Relaxed structures from a DFT study of Ru(CH3NC(CH2)NCH3) adsorbed on Ru(10-11)

They can include metastable forms and reference structures, such as a clean host or a free molecule. Learned potentials proposed many of the starting structures, and made any amorphous part.

A slab (C4H8N2Ru57), relaxed in rev-vdW-DF2 with the first 28 atoms held:
71
Lattice="9.7555 0 0 -4.8777 9.4871 0 0 0 25" pbc="T T F"
Ru 3.493 0 6
Ru 8.371 1.355 6
Ru 3.493 2.711 6
Ru -1.385 4.066 6
Ru 3.493 5.421 6
Ru -1.385 6.777 6
Ru 3.493 8.132 6
Ru 0.866 0 6.343
Ru 5.743 1.355 6.343
Ru 0.866 2.711 6.343
Ru 5.744 4.066 6.343
Ru 0.866 5.421 6.343
Ru 5.744 6.777 6.343
Ru 0.866 8.132 6.343
Ru 7.241 0 8.058
Ru 2.363 1.355 8.058
Ru 7.241 2.711 8.058
Ru 2.363 4.066 8.058
Ru -2.515 5.421 8.058
Ru 2.363 6.777 8.058
Ru -2.515 8.132 8.058
Ru 4.614 0 8.401
Ru -0.264 1.355 8.401
Ru 4.614 2.711 8.401
Ru -0.264 4.066 8.401
Ru 4.614 5.421 8.401
Ru -0.264 6.777 8.401
Ru 4.614 8.132 8.401
Ru 1.212 0.011 10.139
Ru 6.096 4.074 10.143
Ru 1.222 5.42 10.131
Ru 1.239 8.128 10.11
Ru 6.1 1.364 10.152
Ru 1.249 2.716 10.151
Ru 6.096 6.785 10.157
Ru 8.342 0.003 10.471
Ru 3.48 1.361 10.499
Ru 8.349 2.714 10.469
Ru 3.494 4.072 10.499
Ru -1.417 5.437 10.47
Ru 3.491 6.76 10.496
Ru -1.408 8.144 10.474
Ru 0.142 1.372 12.125
Ru 0.112 4.061 12.114
Ru 0.135 6.788 12.115
Ru 4.998 8.166 12.139
Ru 0.112 9.42 12.214
Ru 5.046 2.774 12.257
Ru 4.998 5.459 12.252
Ru 7.263 1.33 12.431
Ru 7.303 4.1 12.416
Ru -2.503 6.828 12.424
Ru 2.33 8.137 12.407
Ru 2.302 5.5 12.466
Ru -2.56 9.461 12.512
Ru 2.358 2.724 12.56
Ru 3.952 1.171 13.954
N 2.834 4.208 13.988
C 4.257 4.287 14.164
N 4.878 3.04 14.369
C 4.877 5.548 14.446
H 4.21 6.369 14.722
H 6.897 3.661 14.78
H 5.841 5.563 14.957
H 1.03 4.113 15.072
C 6.081 3.027 15.204
H 6.471 2.001 15.259
C 2.104 4.207 15.273
H 2.293 5.147 15.818
H 2.434 3.353 15.893
H 5.843 3.39 16.219

A slab (C4H8N2Ru57), relaxed in rev-vdW-DF2 with the first 28 atoms held:
71
Lattice="9.7555 0 0 -4.8777 9.4871 0 0 0 25" pbc="T T F"
Ru 3.493 0 6
Ru 8.371 1.355 6
Ru 3.493 2.711 6
Ru -1.385 4.066 6
Ru 3.493 5.421 6
Ru -1.385 6.777 6
Ru 3.493 8.132 6
Ru 0.866 0 6.343
Ru 5.743 1.355 6.343
Ru 0.866 2.711 6.343
Ru 5.744 4.066 6.343
Ru 0.866 5.421 6.343
Ru 5.744 6.777 6.343
Ru 0.866 8.132 6.343
Ru 7.241 0 8.058
Ru 2.363 1.355 8.058
Ru 7.241 2.711 8.058
Ru 2.363 4.066 8.058
Ru -2.515 5.421 8.058
Ru 2.363 6.777 8.058
Ru -2.515 8.132 8.058
Ru 4.614 0 8.401
Ru -0.264 1.355 8.401
Ru 4.614 2.711 8.401
Ru -0.264 4.066 8.401
Ru 4.614 5.421 8.401
Ru -0.264 6.777 8.401
Ru 4.614 8.132 8.401
Ru 1.233 2.726 10.121
Ru 6.106 4.065 10.13
Ru 1.216 5.427 10.122
Ru 6.102 6.784 10.149
Ru 1.227 8.136 10.142
Ru 1.218 0.001 10.151
Ru 6.103 1.362 10.152
Ru 3.475 1.373 10.482
Ru 8.359 2.71 10.467
Ru 3.481 4.102 10.506
Ru -1.393 5.417 10.476
Ru 3.454 6.788 10.509
Ru -1.405 8.14 10.474
Ru 3.474 9.483 10.504
Ru 5.014 0.01 12.133
Ru 4.995 2.723 12.142
Ru 0.134 4.05 12.134
Ru 0.135 6.758 12.128
Ru 0.176 1.364 12.228
Ru 5.035 5.443 12.184
Ru 5.002 8.089 12.301
Ru 2.382 0.001 12.431
Ru 2.337 2.697 12.42
Ru 7.235 4.061 12.405
Ru -2.451 6.788 12.427
Ru 7.241 1.473 12.498
Ru 2.368 5.377 12.533
Ru 2.347 8.098 12.499
N 4.708 6.644 13.87
Ru 8.567 0.185 13.965
C 3.324 6.578 14.279
N 2.748 7.835 14.556
C 2.764 5.325 14.68
H -3.101 6.754 14.719
H 3.462 4.51 14.886
C 5.602 6.632 15.042
H 0.793 7.242 15.177
H 1.852 5.317 15.278
C 1.633 7.881 15.507
H 5.517 5.674 15.584
H 1.261 8.913 15.558
H 5.357 7.469 15.721
H 1.975 7.558 16.506

A slab (C4H8N2Ru57), relaxed in rev-vdW-DF2 with the first 28 atoms held:
71
Lattice="9.7555 0 0 -4.8777 9.4871 0 0 0 25" pbc="T T F"
Ru 3.493 0 6
Ru 8.371 1.355 6
Ru 3.493 2.711 6
Ru -1.385 4.066 6
Ru 3.493 5.421 6
Ru -1.385 6.777 6
Ru 3.493 8.132 6
Ru 0.866 0 6.343
Ru 5.743 1.355 6.343
Ru 0.866 2.711 6.343
Ru 5.744 4.066 6.343
Ru 0.866 5.421 6.343
Ru 5.744 6.777 6.343
Ru 0.866 8.132 6.343
Ru 7.241 0 8.058
Ru 2.363 1.355 8.058
Ru 7.241 2.711 8.058
Ru 2.363 4.066 8.058
Ru -2.515 5.421 8.058
Ru 2.363 6.777 8.058
Ru -2.515 8.132 8.058
Ru 4.614 0 8.401
Ru -0.264 1.355 8.401
Ru 4.614 2.711 8.401
Ru -0.264 4.066 8.401
Ru 4.614 5.421 8.401
Ru -0.264 6.777 8.401
Ru 4.614 8.132 8.401
Ru 6.099 1.355 10.144
Ru 1.222 2.722 10.146
Ru 6.114 4.071 10.126
Ru 6.095 6.777 10.13
Ru 1.23 8.136 10.149
Ru 1.238 0 10.154
Ru 1.227 5.432 10.151
Ru 3.471 1.366 10.476
Ru 8.353 2.716 10.478
Ru 3.474 4.066 10.467
Ru -1.397 5.421 10.479
Ru 3.493 6.795 10.493
Ru -1.407 8.129 10.495
Ru 3.496 9.475 10.494
Ru 5.007 0.008 12.143
Ru 0.116 1.398 12.123
Ru 5.006 2.716 12.131
Ru 0.128 4.071 12.146
Ru 0.161 6.78 12.141
Ru 4.996 5.41 12.155
Ru 5.03 8.175 12.266
Ru 7.204 1.374 12.415
Ru 2.345 2.718 12.418
Ru 7.207 4.054 12.419
Ru 2.361 0.011 12.476
Ru 2.356 5.334 12.482
Ru -2.442 6.714 12.541
Ru 2.35 8.219 12.489
Ru 3.651 6.72 13.974
N -3.698 8.746 14.044
H 0.235 1.081 14.583
C -3.33 7.454 14.565
C -1.95 7.112 14.663
H -1.232 7.931 14.743
N 5.365 6.713 15.028
C 0.577 0.148 15.061
H 6.247 4.776 15.081
H -1.674 6.198 15.191
H 4.594 9.153 15.549
C 5.662 5.468 15.723
H 1.341 0.401 15.817
H 4.722 4.963 15.986
H 6.224 5.666 16.652

A slab (C4H8N2Ru57), relaxed in rev-vdW-DF2 with the first 28 atoms held:
71
Lattice="9.7555 0 0 -4.8777 9.4871 0 0 0 25" pbc="T T F"
Ru 3.493 0 6
Ru 8.371 1.355 6
Ru 3.493 2.711 6
Ru -1.385 4.066 6
Ru 3.493 5.421 6
Ru -1.385 6.777 6
Ru 3.493 8.132 6
Ru 0.866 0 6.343
Ru 5.743 1.355 6.343
Ru 0.866 2.711 6.343
Ru 5.744 4.066 6.343
Ru 0.866 5.421 6.343
Ru 5.744 6.777 6.343
Ru 0.866 8.132 6.343
Ru 7.241 0 8.058
Ru 2.363 1.355 8.058
Ru 7.241 2.711 8.058
Ru 2.363 4.066 8.058
Ru -2.515 5.421 8.058
Ru 2.363 6.777 8.058
Ru -2.515 8.132 8.058
Ru 4.614 0 8.401
Ru -0.264 1.355 8.401
Ru 4.614 2.711 8.401
Ru -0.264 4.066 8.401
Ru 4.614 5.421 8.401
Ru -0.264 6.777 8.401
Ru 4.614 8.132 8.401
Ru 6.103 1.378 10.127
Ru 1.215 2.717 10.138
Ru 1.242 5.417 10.11
Ru 1.246 0 10.161
Ru 6.098 4.072 10.159
Ru 6.093 6.79 10.156
Ru 1.233 8.137 10.151
Ru 8.357 0.009 10.477
Ru 3.478 1.376 10.48
Ru 8.346 2.723 10.475
Ru 3.495 4.045 10.504
Ru -1.409 5.433 10.491
Ru 3.47 6.777 10.478
Ru -1.409 8.118 10.485
Ru 0.092 1.36 12.125
Ru 0.136 4.083 12.129
Ru 5.003 5.446 12.142
Ru 5.022 8.142 12.135
Ru 0.129 9.481 12.124
Ru 4.999 2.711 12.239
Ru 0.127 6.76 12.213
Ru 7.242 1.352 12.412
Ru 7.246 4.096 12.427
Ru 2.332 5.432 12.41
Ru 2.375 8.127 12.444
Ru 2.319 2.762 12.475
Ru -2.51 6.763 12.518
Ru 2.385 0.051 12.569
Ru -0.927 8.118 13.963
N 2.623 1.503 14.115
C 4.769 2.654 14.471
C 3.971 1.466 14.609
H 4.214 3.589 14.615
H 0.626 1.461 14.801
H 5.735 2.649 14.982
N 4.355 0.303 15.143
H 6.482 0.488 15.092
C 1.641 1.487 15.225
C 5.66 0.256 15.801
H 1.749 2.402 15.833
H 1.795 0.601 15.86
H 0.954 8.731 16.192
H 5.698 0.967 16.643

A slab (C4H8N2Ru57), relaxed in rev-vdW-DF2 with the first 28 atoms held:
71
Lattice="9.7555 0 0 -4.8777 9.4871 0 0 0 25" pbc="T T F"
Ru 3.493 0 6
Ru 8.371 1.355 6
Ru 3.493 2.711 6
Ru -1.385 4.066 6
Ru 3.493 5.421 6
Ru -1.385 6.777 6
Ru 3.493 8.132 6
Ru 0.866 0 6.343
Ru 5.743 1.355 6.343
Ru 0.866 2.711 6.343
Ru 5.744 4.066 6.343
Ru 0.866 5.421 6.343
Ru 5.744 6.777 6.343
Ru 0.866 8.132 6.343
Ru 7.241 0 8.058
Ru 2.363 1.355 8.058
Ru 7.241 2.711 8.058
Ru 2.363 4.066 8.058
Ru -2.515 5.421 8.058
Ru 2.363 6.777 8.058
Ru -2.515 8.132 8.058
Ru 4.614 0 8.401
Ru -0.264 1.355 8.401
Ru 4.614 2.711 8.401
Ru -0.264 4.066 8.401
Ru 4.614 5.421 8.401
Ru -0.264 6.777 8.401
Ru 4.614 8.132 8.401
Ru 1.227 0.009 10.144
Ru 6.103 4.073 10.126
Ru 1.238 8.13 10.13
Ru 6.13 1.359 10.155
Ru 1.225 2.707 10.155
Ru 1.21 5.426 10.15
Ru 6.091 6.79 10.15
Ru 3.491 1.37 10.488
Ru 8.34 2.717 10.484
Ru 3.47 4.071 10.484
Ru -1.412 5.428 10.486
Ru 3.467 6.783 10.5
Ru -1.399 8.137 10.461
Ru 3.46 9.476 10.501
Ru 0.163 1.355 12.13
Ru 0.113 4.062 12.146
Ru 4.992 5.43 12.144
Ru 0.121 6.781 12.13
Ru 5.032 8.143 12.149
Ru 0.123 9.482 12.136
Ru 4.982 2.71 12.199
Ru 7.202 4.109 12.412
Ru 2.319 5.413 12.421
Ru -2.539 6.778 12.423
Ru 7.308 1.394 12.549
Ru 2.357 2.792 12.498
Ru 2.366 8.118 12.508
Ru -2.498 9.464 12.511
Ru 3.904 1.26 13.942
N 7.051 1.323 14.515
C 2.154 8.401 14.675
C 6.355 0.18 14.882
H 3.23 8.455 14.897
H 7.698 3.218 15.098
H 1.671 7.525 15.113
H 5.922 3.025 15.182
C 6.888 2.513 15.346
H -0.574 7.824 15.276
N 5.101 0.325 15.369
C -0.416 8.652 15.994
H 6.961 2.243 16.414
H -1.398 8.952 16.384
H 0.19 8.282 16.838
